Relaxed surfaces of SnAuCu2 (Pmmn)

Miller indices refer to the conventional cell with roughly a = 5.7 Å, b = 4.5 Å, c = 4.9 Å. A slab's termination, or an adsorbate's site, needn't be the most stable one. Unless it was free, the lattice is the bulk crystal's, which may come from another functional.

A (001) slab (6 Au, 12 Cu and 6 Sn atoms), relaxed in r2SCAN:
24
Lattice="4.3799 0 0 0 5.7862 0 0 0 27.4602" pbc="T T F"
Sn 3.285 1.447 7.103
Au 3.285 4.34 7.517
Cu 1.095 0.105 8.057
Cu 1.095 2.788 8.057
Cu 3.285 0.124 9.612
Cu 3.285 2.769 9.612
Sn 1.095 4.34 10.339
Au 1.095 1.447 10.413
Sn 3.285 1.447 12.214
Au 3.285 4.34 12.154
Cu 1.095 0.001 12.951
Cu 1.095 2.892 12.951
Cu 3.285 2.894 14.51
Cu 3.285 5.785 14.51
Sn 1.095 4.34 15.246
Au 1.095 1.447 15.306
Au 3.285 4.34 17.047
Sn 3.285 1.447 17.121
Cu 1.095 3.017 17.848
Cu 1.095 5.662 17.848
Cu 3.285 2.998 19.403
Cu 3.285 5.681 19.403
Au 1.095 1.447 19.943
Sn 1.095 4.34 20.357

A (100) slab (12 Au, 24 Cu and 12 Sn atoms), relaxed in r2SCAN:
48
Lattice="4.3799 0 0 0 9.9381 0 0 0 31.6516" pbc="T T F"
Cu 3.285 0.455 7.774
Cu 1.095 9.126 7.857
Sn 1.095 1.719 8.305
Sn 1.095 6.27 8.354
Au 3.285 3.278 8.607
Au 3.285 7.984 8.667
Cu 1.095 4.043 9.933
Cu 3.285 5.556 9.957
Cu 3.285 0.409 10.261
Cu 1.095 8.94 10.338
Au 1.095 1.496 11.239
Au 1.095 6.286 11.374
Sn 3.285 3.282 11.526
Sn 3.285 8.039 11.576
Cu 3.285 0.699 12.864
Cu 1.095 4.169 13.024
Cu 3.285 5.646 12.976
Cu 1.095 9.23 12.958
Sn 1.095 1.651 14.27
Sn 1.095 6.53 14.395
Au 3.285 8.35 14.369
Au 3.285 3.45 14.49
Cu 3.285 0.771 15.675
Cu 1.095 9.189 15.722
Cu 3.285 5.718 15.929
Cu 1.095 4.198 15.976
Au 1.095 1.519 17.161
Au 1.095 6.557 17.283
Sn 3.285 8.377 17.257
Sn 3.285 3.318 17.382
Cu 3.285 0.8 18.627
Cu 3.285 5.677 18.693
Cu 1.095 9.261 18.675
Cu 1.095 4.27 18.787
Sn 1.095 1.687 20.126
Sn 1.095 6.868 20.075
Au 3.285 8.621 20.278
Au 3.285 3.473 20.412
Cu 3.285 5.967 21.314
Cu 1.095 4.56 21.39
Cu 3.285 0.926 21.719
Cu 1.095 9.352 21.695
Au 1.095 1.691 23.045
Au 1.095 6.923 22.984
Sn 3.285 3.25 23.347
Sn 3.285 8.638 23.297
Cu 3.285 5.782 23.795
Cu 1.095 4.514 23.878

A (201) slab (10 Au, 20 Cu and 10 Sn atoms), relaxed in r2SCAN:
40
Lattice="4.3799 0 0 0 11.4998 0 0 0 25.2414" pbc="T T F"
Sn 1.095 4.899 7.031
Au 1.095 10.571 7.348
Cu 1.095 2.136 7.56
Cu 1.095 7.893 7.579
Sn 3.285 0.704 7.737
Au 3.285 6.444 7.942
Cu 3.285 3.424 8.064
Cu 3.285 9.168 8.091
Au 1.095 3.574 9.712
Cu 1.095 6.414 9.658
Cu 1.095 0.804 9.809
Sn 1.095 9.293 9.825
Cu 3.285 2.06 10.379
Cu 3.285 7.744 10.403
Au 3.285 10.932 10.481
Sn 3.285 5.04 10.551
Au 1.095 7.665 12.106
Sn 1.095 2.06 12.233
Cu 1.095 4.973 12.315
Cu 1.095 10.806 12.269
Cu 3.285 6.381 12.926
Cu 3.285 0.548 12.972
Sn 3.285 9.294 13.008
Au 3.285 3.689 13.135
Sn 1.095 6.314 14.69
Au 1.095 0.422 14.76
Cu 1.095 3.61 14.838
Cu 1.095 9.294 14.862
Sn 3.285 2.061 15.416
Cu 3.285 10.55 15.432
Au 3.285 7.78 15.53
Cu 3.285 4.94 15.584
Cu 1.095 2.186 17.151
Cu 1.095 7.93 17.178
Au 1.095 4.91 17.3
Sn 1.095 10.65 17.505
Cu 3.285 3.461 17.662
Cu 3.285 9.219 17.682
Au 3.285 0.783 17.893
Sn 3.285 6.455 18.21

A (101) slab (6 Au, 12 Cu and 6 Sn atoms), relaxed in r2SCAN:
24
Lattice="4.3799 0 0 0 7.6271 0 0 0 25.0145" pbc="T T F"
Sn 1.095 7.575 7.131
Cu 3.285 6.091 7.676
Cu 1.095 2.472 8.374
Au 3.285 1.097 8.515
Au 1.095 5.105 8.62
Cu 3.285 3.672 9.072
Cu 1.095 0.436 10.112
Sn 3.285 6.443 10.295
Sn 1.095 3.231 10.889
Cu 3.285 1.565 11.2
Cu 1.095 5.953 11.973
Au 3.285 4.375 12.295
Au 1.095 0.947 12.719
Cu 3.285 6.996 13.042
Cu 1.095 3.758 13.815
Sn 3.285 2.091 14.125
Sn 1.095 6.506 14.72
Cu 3.285 4.887 14.902
Cu 1.095 1.651 15.943
Au 3.285 0.217 16.394
Au 1.095 4.225 16.5
Cu 3.285 2.851 16.64
Cu 1.095 6.859 17.338
Sn 3.285 5.374 17.884
